Relaxed structures from a DFT study of HF adsorbed on amorphous HfO2 with 6.7 OH per nm²

They can include metastable forms and reference structures, such as a clean host or a free molecule. Learned potentials proposed many of the starting structures, and made any amorphous part.

A slab (FH15Hf28O63), relaxed in r2SCAN+rVV10 with the first 49 atoms held:
107
Lattice="11.0452 0 0 -0.3012 10.8186 0 0 0 30" pbc="T T F"
H 3.936 6.808 5
O 4.146 7.473 5.655
H 0.503 1.544 6.021
H 2.618 3.776 6.006
O 1.034 0.885 6.479
O 1.971 3.436 6.627
H 6.892 8.544 6.691
O 1.544 9.102 6.869
O 9.528 8.735 7.066
Hf 3.057 7.979 7.209
H 4.377 10.627 7.22
O 2.018 6.307 7.3
O 4.565 9.685 7.311
O 6.901 8.257 7.61
Hf -0.088 9.996 7.559
O 10.165 4.413 7.75
Hf 2.333 1.742 7.914
O 4.261 1.958 7.916
Hf 1.026 4.792 7.981
H 6.879 6.044 7.958
O 9.872 0.572 8.287
O 6.962 5.309 8.578
O 7.571 2.533 8.751
Hf 8.725 8.243 8.782
O 1.72 0.124 8.932
Hf 5.617 9.168 9.042
O 1.548 3.061 9.13
Hf 8.717 4.309 9.109
O 3.958 7.954 9.117
Hf 5.618 2.347 9.356
O 9.403 6.454 9.389
O 10.53 9.066 9.431
O 5.564 0.263 9.567
Hf 8.797 1.012 9.78
O 7.66 9.826 9.836
O 0.983 5.385 9.872
O 5.046 4.194 9.951
O 6.887 7.56 9.973
O 9.74 2.813 10.215
Hf 6.206 5.764 10.69
O 1.466 8.172 10.661
Hf 0.733 10.249 10.7
Hf -0.152 6.857 10.828
Hf 0.517 3.438 10.92
O 7.726 4.499 10.956
O 4.279 2.079 11.061
O 6.846 1.814 11.203
Hf 3.387 7.977 11.179
O 5.192 9.052 11.168
O 9.953 0.172 11.263
O 0.974 1.48 11.343
O 4.174 6.116 11.332
O 2.794 10.185 11.543
Hf 5.153 0.301 11.638
O 10.296 5.038 11.59
Hf 4.024 3.998 11.778
O 9.4 8.102 11.823
Hf 7.381 8.685 11.758
O 2.08 3.88 12.154
O 6.764 6.86 12.455
O 6.699 10.449 12.503
Hf 7.489 3.118 12.595
O 5.79 4.262 12.583
O 0.446 9.914 12.73
O 0.417 6.866 12.902
Hf 10.779 1.063 12.992
O -0.07 3.161 13.237
O 3.028 8.129 13.24
O 8.856 1.728 13.291
O 4.428 0.161 13.525
Hf 10.276 5.157 13.576
O 8.307 4.723 13.791
H 5.765 4.931 13.819
Hf 10.175 8.602 13.773
Hf 2.249 10.107 13.763
O 7.872 8.708 13.917
O 6.545 1.884 14.044
O 3.203 5.212 13.977
O 1.56 1.236 14.068
Hf 7.874 0.135 14.17
O 3.902 2.882 14.21
Hf 1.876 3.335 14.156
Hf 7.499 6.623 14.346
Hf 1.969 6.819 14.377
O 9.594 10.502 14.38
O 9.517 6.828 14.612
O 5.859 5.381 14.747
O 0.782 5.07 14.834
O 0.993 8.634 14.851
Hf 4.919 1.365 15.077
O 3.1 10.74 15.69
O 6.189 10.795 15.723
Hf 4.224 4.73 15.761
O 3.13 6.608 16.122
H 5.836 9.94 16.095
O 2.41 3.642 16.232
O 6.993 7.141 16.32
H 6.125 7.885 16.436
O 5.088 2.875 16.529
H 3.678 7.346 16.452
F 5.147 8.564 16.545
H 2.575 10.691 16.492
H 1.718 4.177 16.638
H 6.574 6.384 16.796
H 5.549 3.029 17.357
O 5.165 5.378 17.446
H 4.819 6.068 18.014

A slab (FH15Hf28O63), relaxed in r2SCAN+rVV10 with the first 49 atoms held:
107
Lattice="11.0452 0 0 -0.3012 10.8186 0 0 0 30" pbc="T T F"
H 3.936 6.808 5
O 4.146 7.473 5.655
H 0.503 1.544 6.021
H 2.618 3.776 6.006
O 1.034 0.885 6.479
O 1.971 3.436 6.627
H 6.892 8.544 6.691
O 1.544 9.102 6.869
O 9.528 8.735 7.066
Hf 3.057 7.979 7.209
H 4.377 10.627 7.22
O 2.018 6.307 7.3
O 4.565 9.685 7.311
O 6.901 8.257 7.61
Hf -0.088 9.996 7.559
O 10.165 4.413 7.75
Hf 2.333 1.742 7.914
O 4.261 1.958 7.916
Hf 1.026 4.792 7.981
H 6.879 6.044 7.958
O 9.872 0.572 8.287
O 6.962 5.309 8.578
O 7.571 2.533 8.751
Hf 8.725 8.243 8.782
O 1.72 0.124 8.932
Hf 5.617 9.168 9.042
O 1.548 3.061 9.13
Hf 8.717 4.309 9.109
O 3.958 7.954 9.117
Hf 5.618 2.347 9.356
O 9.403 6.454 9.389
O 10.53 9.066 9.431
O 5.564 0.263 9.567
Hf 8.797 1.012 9.78
O 7.66 9.826 9.836
O 0.983 5.385 9.872
O 5.046 4.194 9.951
O 6.887 7.56 9.973
O 9.74 2.813 10.215
Hf 6.206 5.764 10.69
O 1.466 8.172 10.661
Hf 0.733 10.249 10.7
Hf -0.152 6.857 10.828
Hf 0.517 3.438 10.92
O 7.726 4.499 10.956
O 4.279 2.079 11.061
O 6.846 1.814 11.203
Hf 3.387 7.977 11.179
O 5.192 9.052 11.168
O 9.945 0.172 11.269
O 0.973 1.475 11.338
O 4.168 6.115 11.323
Hf 5.17 0.307 11.648
O 10.293 5.037 11.587
O 2.791 10.182 11.554
Hf 4.02 4.006 11.758
O 9.4 8.096 11.817
Hf 7.379 8.684 11.76
O 2.086 3.865 12.16
O 6.748 6.866 12.464
O 6.702 10.446 12.504
Hf 7.471 3.121 12.6
O 5.773 4.264 12.583
O 0.442 9.902 12.728
O 0.405 6.858 12.908
Hf 10.779 1.061 12.99
O -0.075 3.152 13.22
O 3.019 8.109 13.242
O 8.853 1.738 13.306
O 4.441 0.116 13.541
Hf 10.246 5.144 13.572
O 8.285 4.711 13.805
H 5.746 4.93 13.85
Hf 10.162 8.597 13.769
Hf 2.247 10.085 13.758
O 7.893 8.722 13.908
O 6.492 1.865 13.97
O 3.198 5.201 13.997
O 1.564 1.224 14.066
Hf 7.899 0.144 14.167
Hf 1.863 3.322 14.162
O 3.895 2.872 14.302
Hf 7.471 6.636 14.371
Hf 1.935 6.799 14.37
O 9.609 10.508 14.382
O 9.497 6.823 14.611
O 0.755 5.04 14.82
O 5.841 5.361 14.777
O 0.988 8.617 14.855
Hf 4.931 1.329 15.084
O 3.106 10.701 15.705
O 6.617 0.143 15.794
Hf 4.196 4.673 15.777
O 2.37 3.59 16.246
O 2.987 6.465 16.153
O 6.913 7.221 16.255
H 6.481 10.274 16.509
H 2.516 10.752 16.462
O 5.091 2.84 16.578
H 1.698 4.148 16.654
H 6.234 6.677 16.714
H 7.018 8.293 16.895
H 3.195 6.931 16.966
H 5.716 2.858 17.304
O 5.001 5.549 17.437
F 7.054 9.236 17.434
H 5.505 5.115 18.127

A slab (FH15Hf28O63), relaxed in r2SCAN+rVV10 with the first 49 atoms held:
107
Lattice="11.0452 0 0 -0.3012 10.8186 0 0 0 30" pbc="T T F"
H 3.936 6.808 5
O 4.146 7.473 5.655
H 0.503 1.544 6.021
H 2.618 3.776 6.006
O 1.034 0.885 6.479
O 1.971 3.436 6.627
H 6.892 8.544 6.691
O 1.544 9.102 6.869
O 9.528 8.735 7.066
Hf 3.057 7.979 7.209
H 4.377 10.627 7.22
O 2.018 6.307 7.3
O 4.565 9.685 7.311
O 6.901 8.257 7.61
Hf -0.088 9.996 7.559
O 10.165 4.413 7.75
Hf 2.333 1.742 7.914
O 4.261 1.958 7.916
Hf 1.026 4.792 7.981
H 6.879 6.044 7.958
O 9.872 0.572 8.287
O 6.962 5.309 8.578
O 7.571 2.533 8.751
Hf 8.725 8.243 8.782
O 1.72 0.124 8.932
Hf 5.617 9.168 9.042
O 1.548 3.061 9.13
Hf 8.717 4.309 9.109
O 3.958 7.954 9.117
Hf 5.618 2.347 9.356
O 9.403 6.454 9.389
O 10.53 9.066 9.431
O 5.564 0.263 9.567
Hf 8.797 1.012 9.78
O 7.66 9.826 9.836
O 0.983 5.385 9.872
O 5.046 4.194 9.951
O 6.887 7.56 9.973
O 9.74 2.813 10.215
Hf 6.206 5.764 10.69
O 1.466 8.172 10.661
Hf 0.733 10.249 10.7
Hf -0.152 6.857 10.828
Hf 0.517 3.438 10.92
O 7.726 4.499 10.956
O 4.279 2.079 11.061
O 6.846 1.814 11.203
Hf 3.387 7.977 11.179
O 5.192 9.052 11.168
O 9.963 0.161 11.26
O 0.985 1.476 11.338
O 4.17 6.113 11.334
O 2.798 10.181 11.543
Hf 5.167 0.307 11.63
O 10.299 5.04 11.596
Hf 7.376 8.695 11.745
Hf 4.03 3.994 11.774
O 9.4 8.092 11.787
O 2.088 3.892 12.166
O 6.731 6.884 12.469
O 6.689 10.457 12.495
Hf 7.473 3.124 12.622
O 5.772 4.249 12.619
O 0.456 9.886 12.737
O 0.383 6.884 12.92
Hf 10.787 1.057 12.989
O -0.072 3.145 13.218
O 3.003 8.123 13.234
O 8.858 1.721 13.258
O 4.42 0.213 13.504
Hf 10.222 5.145 13.579
Hf 10.131 8.592 13.742
Hf 2.278 10.115 13.737
O 8.278 4.693 13.81
O 7.941 8.758 13.832
H 5.775 4.873 13.957
O 3.226 5.209 14.031
Hf 7.909 0.133 14.149
O 1.573 1.218 14.062
O 6.565 1.865 14.104
Hf 1.871 3.308 14.163
O 3.89 2.847 14.275
Hf 1.953 6.756 14.329
Hf 7.419 6.682 14.38
O 9.626 10.515 14.39
O 9.459 6.833 14.612
O 0.752 5.036 14.799
O 5.867 5.324 14.868
O 0.989 8.612 14.915
Hf 4.925 1.334 15.109
O 3.161 10.634 15.67
O 6.239 10.702 15.707
Hf 4.179 4.705 15.857
O 6.677 7.651 15.965
H 6.143 9.78 16.012
O 2.355 3.598 16.24
O 2.921 6.513 16.16
H 1.287 8.777 16.267
H 2.725 10.337 16.483
O 5.054 2.835 16.584
H 1.669 4.141 16.645
H 6.172 7.124 16.597
H 2.8 7.115 16.906
F 1.681 8.867 17.208
H 5.486 2.966 17.432
O 4.926 5.34 17.589
H 4.644 6.014 18.205

A slab (FH15Hf28O63), relaxed in r2SCAN+rVV10 with the first 49 atoms held:
107
Lattice="11.0452 0 0 -0.3012 10.8186 0 0 0 30" pbc="T T F"
H 3.936 6.808 5
O 4.146 7.473 5.655
H 0.503 1.544 6.021
H 2.618 3.776 6.006
O 1.034 0.885 6.479
O 1.971 3.436 6.627
H 6.892 8.544 6.691
O 1.544 9.102 6.869
O 9.528 8.735 7.066
Hf 3.057 7.979 7.209
H 4.377 10.627 7.22
O 2.018 6.307 7.3
O 4.565 9.685 7.311
O 6.901 8.257 7.61
Hf -0.088 9.996 7.559
O 10.165 4.413 7.75
Hf 2.333 1.742 7.914
O 4.261 1.958 7.916
Hf 1.026 4.792 7.981
H 6.879 6.044 7.958
O 9.872 0.572 8.287
O 6.962 5.309 8.578
O 7.571 2.533 8.751
Hf 8.725 8.243 8.782
O 1.72 0.124 8.932
Hf 5.617 9.168 9.042
O 1.548 3.061 9.13
Hf 8.717 4.309 9.109
O 3.958 7.954 9.117
Hf 5.618 2.347 9.356
O 9.403 6.454 9.389
O 10.53 9.066 9.431
O 5.564 0.263 9.567
Hf 8.797 1.012 9.78
O 7.66 9.826 9.836
O 0.983 5.385 9.872
O 5.046 4.194 9.951
O 6.887 7.56 9.973
O 9.74 2.813 10.215
Hf 6.206 5.764 10.69
O 1.466 8.172 10.661
Hf 0.733 10.249 10.7
Hf -0.152 6.857 10.828
Hf 0.517 3.438 10.92
O 7.726 4.499 10.956
O 4.279 2.079 11.061
O 6.846 1.814 11.203
Hf 3.387 7.977 11.179
O 5.192 9.052 11.168
O 9.963 0.186 11.263
O 0.999 1.498 11.362
O 4.18 6.143 11.362
O 10.286 5.047 11.607
O 2.784 10.194 11.573
Hf 5.142 0.31 11.656
Hf 7.386 8.706 11.745
Hf 4.032 3.943 11.802
O 9.406 8.112 11.831
O 2.054 4.104 12.162
O 6.806 6.87 12.425
O 6.703 10.469 12.492
Hf 7.421 3.167 12.591
O 5.784 4.38 12.608
O 0.434 9.909 12.734
O 0.411 6.855 12.934
Hf 10.756 1.068 13
O -0.045 3.154 13.207
O 3.003 8.097 13.248
O 8.828 1.78 13.318
O 4.462 0.101 13.566
O 3.822 2.745 13.576
Hf 10.289 5.149 13.598
O 8.296 4.745 13.829
Hf 10.16 8.62 13.775
Hf 2.252 10.102 13.762
O 7.854 8.712 13.915
O 6.462 1.928 13.99
H 5.512 5.313 14.035
O 1.526 1.2 14.085
Hf 1.908 3.326 14.092
Hf 7.811 0.216 14.162
Hf 7.505 6.642 14.288
O 3.219 5.15 14.378
Hf 1.949 6.817 14.402
O 9.542 10.522 14.374
O 9.527 6.844 14.646
O 0.79 4.991 14.861
O 5.749 5.764 14.891
O 0.973 8.628 14.873
Hf 4.695 1.603 14.961
O 6.418 0.18 15.741
O 3.081 10.804 15.71
O 2.996 2.918 15.931
H 6.389 3.452 15.945
O 5.464 3.269 16.138
Hf 4.16 4.976 16.19
O 3.049 6.887 16.18
H 5.861 10.187 16.191
H 2.69 0.193 16.347
O 7.276 7.198 16.422
H 2.681 2.93 16.849
H 6.53 6.721 16.931
H 2.988 7.505 16.91
H 8.048 7.314 16.981
F 5.406 5.996 17.467
O 3.147 4.507 17.862
H 3.301 4.938 18.703

A slab (FH15Hf28O63), relaxed in r2SCAN+rVV10 with the first 49 atoms held:
107
Lattice="11.0452 0 0 -0.3012 10.8186 0 0 0 30" pbc="T T F"
H 3.936 6.808 5
O 4.146 7.473 5.655
H 0.503 1.544 6.021
H 2.618 3.776 6.006
O 1.034 0.885 6.479
O 1.971 3.436 6.627
H 6.892 8.544 6.691
O 1.544 9.102 6.869
O 9.528 8.735 7.066
Hf 3.057 7.979 7.209
H 4.377 10.627 7.22
O 2.018 6.307 7.3
O 4.565 9.685 7.311
O 6.901 8.257 7.61
Hf -0.088 9.996 7.559
O 10.165 4.413 7.75
Hf 2.333 1.742 7.914
O 4.261 1.958 7.916
Hf 1.026 4.792 7.981
H 6.879 6.044 7.958
O 9.872 0.572 8.287
O 6.962 5.309 8.578
O 7.571 2.533 8.751
Hf 8.725 8.243 8.782
O 1.72 0.124 8.932
Hf 5.617 9.168 9.042
O 1.548 3.061 9.13
Hf 8.717 4.309 9.109
O 3.958 7.954 9.117
Hf 5.618 2.347 9.356
O 9.403 6.454 9.389
O 10.53 9.066 9.431
O 5.564 0.263 9.567
Hf 8.797 1.012 9.78
O 7.66 9.826 9.836
O 0.983 5.385 9.872
O 5.046 4.194 9.951
O 6.887 7.56 9.973
O 9.74 2.813 10.215
Hf 6.206 5.764 10.69
O 1.466 8.172 10.661
Hf 0.733 10.249 10.7
Hf -0.152 6.857 10.828
Hf 0.517 3.438 10.92
O 7.726 4.499 10.956
O 4.279 2.079 11.061
O 6.846 1.814 11.203
Hf 3.387 7.977 11.179
O 5.192 9.052 11.168
O 9.952 0.175 11.265
O 0.981 1.479 11.341
O 4.17 6.116 11.33
Hf 5.17 0.306 11.647
O 10.289 5.039 11.584
O 2.79 10.185 11.553
Hf 4.027 3.992 11.772
O 9.399 8.102 11.819
Hf 7.378 8.681 11.76
O 2.083 3.905 12.159
O 6.754 6.867 12.464
O 6.705 10.447 12.5
Hf 7.476 3.126 12.594
O 5.785 4.28 12.582
O 0.442 9.906 12.73
O 0.405 6.86 12.903
Hf 10.777 1.063 12.988
O -0.072 3.153 13.207
O 3.013 8.116 13.244
O 8.854 1.741 13.304
O 4.446 0.109 13.539
Hf 10.247 5.143 13.569
O 8.289 4.713 13.806
Hf 10.158 8.604 13.769
Hf 2.249 10.092 13.758
H 5.748 4.935 13.851
O 7.888 8.72 13.917
O 6.497 1.873 13.965
O 3.2 5.234 14.027
O 1.556 1.228 14.07
Hf 1.867 3.322 14.148
Hf 7.89 0.15 14.166
O 3.892 2.876 14.199
Hf 7.483 6.634 14.372
Hf 1.919 6.808 14.362
O 9.602 10.511 14.382
O 9.508 6.825 14.604
O 0.755 5.036 14.816
O 5.841 5.373 14.778
O 0.985 8.627 14.859
Hf 4.921 1.361 15.062
O 3.097 10.735 15.702
O 6.587 0.134 15.771
Hf 4.193 4.726 15.788
O 2.389 3.593 16.227
O 2.935 6.489 16.191
O 6.977 7.168 16.287
H 2.793 0.011 16.442
O 5.068 2.874 16.524
H 6.325 10.238 16.477
H 1.699 4.142 16.617
H 6.383 6.526 16.739
H 3.063 7.086 16.929
H 6.806 8.237 16.916
H 5.593 3.003 17.317
O 5.116 5.434 17.448
F 6.576 9.144 17.473
H 4.822 5.997 18.165

A slab (FH15Hf28O63), relaxed in r2SCAN+rVV10 with the first 49 atoms held:
107
Lattice="11.0452 0 0 -0.3012 10.8186 0 0 0 30" pbc="T T F"
H 3.936 6.808 5
O 4.146 7.473 5.655
H 0.503 1.544 6.021
H 2.618 3.776 6.006
O 1.034 0.885 6.479
O 1.971 3.436 6.627
H 6.892 8.544 6.691
O 1.544 9.102 6.869
O 9.528 8.735 7.066
Hf 3.057 7.979 7.209
H 4.377 10.627 7.22
O 2.018 6.307 7.3
O 4.565 9.685 7.311
O 6.901 8.257 7.61
Hf -0.088 9.996 7.559
O 10.165 4.413 7.75
Hf 2.333 1.742 7.914
O 4.261 1.958 7.916
Hf 1.026 4.792 7.981
H 6.879 6.044 7.958
O 9.872 0.572 8.287
O 6.962 5.309 8.578
O 7.571 2.533 8.751
Hf 8.725 8.243 8.782
O 1.72 0.124 8.932
Hf 5.617 9.168 9.042
O 1.548 3.061 9.13
Hf 8.717 4.309 9.109
O 3.958 7.954 9.117
Hf 5.618 2.347 9.356
O 9.403 6.454 9.389
O 10.53 9.066 9.431
O 5.564 0.263 9.567
Hf 8.797 1.012 9.78
O 7.66 9.826 9.836
O 0.983 5.385 9.872
O 5.046 4.194 9.951
O 6.887 7.56 9.973
O 9.74 2.813 10.215
Hf 6.206 5.764 10.69
O 1.466 8.172 10.661
Hf 0.733 10.249 10.7
Hf -0.152 6.857 10.828
Hf 0.517 3.438 10.92
O 7.726 4.499 10.956
O 4.279 2.079 11.061
O 6.846 1.814 11.203
Hf 3.387 7.977 11.179
O 5.192 9.052 11.168
O 9.965 0.172 11.258
O 0.99 1.484 11.342
O 4.168 6.117 11.333
Hf 5.168 0.302 11.637
O 10.29 5.039 11.592
O 2.791 10.172 11.561
Hf 4.024 3.995 11.768
O 9.412 8.104 11.794
Hf 7.388 8.673 11.757
O 2.081 3.907 12.161
O 6.756 6.868 12.457
O 6.701 10.447 12.493
Hf 7.479 3.139 12.603
O 5.774 4.256 12.592
O 0.447 9.91 12.727
O 0.412 6.868 12.903
Hf 10.787 1.067 12.986
O -0.069 3.156 13.23
O 8.858 1.733 13.258
O 3.09 8.106 13.277
O 4.447 0.12 13.533
Hf 10.217 5.157 13.576
O 8.269 4.72 13.805
Hf 10.148 8.603 13.75
Hf 2.238 10.108 13.764
H 5.757 4.871 13.911
O 7.945 8.755 13.877
O 3.204 5.221 14.041
Hf 7.91 0.143 14.141
O 1.575 1.225 14.07
O 6.554 1.88 14.065
H 4.734 8.045 14.116
O 3.888 2.856 14.222
Hf 1.863 3.34 14.154
Hf 7.409 6.672 14.433
Hf 1.911 6.791 14.372
O 9.625 10.531 14.388
O 9.475 6.839 14.574
O 0.74 5.056 14.824
O 5.861 5.274 14.843
O 5.447 8.015 14.797
O 1.006 8.628 14.843
Hf 4.916 1.357 15.06
H 5.02 7.598 15.56
O 3.123 10.691 15.707
O 6.239 10.777 15.724
Hf 4.194 4.672 15.845
H 6.001 9.863 15.934
O 2.351 3.584 16.241
O 2.993 6.52 16.166
F 7.259 7.015 16.366
H 2.525 10.776 16.456
O 5 2.781 16.598
H 1.657 4.128 16.631
H 3.037 6.919 17.038
H 5.499 2.929 17.405
O 5.029 5.406 17.48
H 5.842 5.924 17.498

A slab (FH15Hf28O63), relaxed in r2SCAN+rVV10 with the first 49 atoms held:
107
Lattice="11.0452 0 0 -0.3012 10.8186 0 0 0 30" pbc="T T F"
H 3.936 6.808 5
O 4.146 7.473 5.655
H 0.503 1.544 6.021
H 2.618 3.776 6.006
O 1.034 0.885 6.479
O 1.971 3.436 6.627
H 6.892 8.544 6.691
O 1.544 9.102 6.869
O 9.528 8.735 7.066
Hf 3.057 7.979 7.209
H 4.377 10.627 7.22
O 2.018 6.307 7.3
O 4.565 9.685 7.311
O 6.901 8.257 7.61
Hf -0.088 9.996 7.559
O 10.165 4.413 7.75
Hf 2.333 1.742 7.914
O 4.261 1.958 7.916
Hf 1.026 4.792 7.981
H 6.879 6.044 7.958
O 9.872 0.572 8.287
O 6.962 5.309 8.578
O 7.571 2.533 8.751
Hf 8.725 8.243 8.782
O 1.72 0.124 8.932
Hf 5.617 9.168 9.042
O 1.548 3.061 9.13
Hf 8.717 4.309 9.109
O 3.958 7.954 9.117
Hf 5.618 2.347 9.356
O 9.403 6.454 9.389
O 10.53 9.066 9.431
O 5.564 0.263 9.567
Hf 8.797 1.012 9.78
O 7.66 9.826 9.836
O 0.983 5.385 9.872
O 5.046 4.194 9.951
O 6.887 7.56 9.973
O 9.74 2.813 10.215
Hf 6.206 5.764 10.69
O 1.466 8.172 10.661
Hf 0.733 10.249 10.7
Hf -0.152 6.857 10.828
Hf 0.517 3.438 10.92
O 7.726 4.499 10.956
O 4.279 2.079 11.061
O 6.846 1.814 11.203
Hf 3.387 7.977 11.179
O 5.192 9.052 11.168
O 9.967 0.167 11.26
O 0.986 1.483 11.341
O 4.173 6.117 11.329
Hf 5.165 0.3 11.635
O 10.301 5.042 11.598
O 2.798 10.181 11.553
Hf 4.015 3.997 11.745
O 9.413 8.101 11.785
Hf 7.386 8.68 11.756
O 2.082 3.883 12.163
O 6.779 6.864 12.487
O 6.691 10.452 12.491
Hf 7.479 3.141 12.611
O 5.761 4.25 12.576
O 0.456 9.913 12.732
O 0.388 6.879 12.92
Hf 10.792 1.071 12.99
O 8.859 1.73 13.245
O -0.076 3.162 13.235
O 3.011 8.114 13.244
O 4.435 0.167 13.532
Hf 10.206 5.161 13.585
Hf 10.152 8.609 13.742
O 8.271 4.708 13.775
H 5.713 4.974 13.805
O 7.961 8.775 13.839
Hf 2.254 10.097 13.758
O 3.166 5.213 14.027
Hf 7.914 0.144 14.134
O 1.575 1.237 14.073
O 6.564 1.881 14.085
Hf 1.849 3.345 14.164
O 3.897 2.883 14.289
Hf 1.909 6.816 14.371
O 9.632 10.536 14.398
Hf 7.408 6.704 14.455
O 9.464 6.862 14.623
O 5.784 5.403 14.732
O 0.725 5.058 14.836
O 0.995 8.631 14.873
Hf 4.931 1.353 15.082
F 6.403 7.858 15.746
O 3.119 10.704 15.713
O 6.238 10.728 15.704
Hf 4.193 4.684 15.768
H 6.088 9.794 15.938
O 2.97 6.464 16.193
O 2.357 3.605 16.25
H 2.498 10.798 16.44
O 7.751 5.645 16.494
O 5.07 2.849 16.581
H 1.677 4.181 16.62
H 6.849 5.5 16.907
H 3.005 7 16.986
H 8.272 6.153 17.122
H 5.595 2.995 17.371
O 5.229 5.385 17.412
H 5.169 6.329 17.585
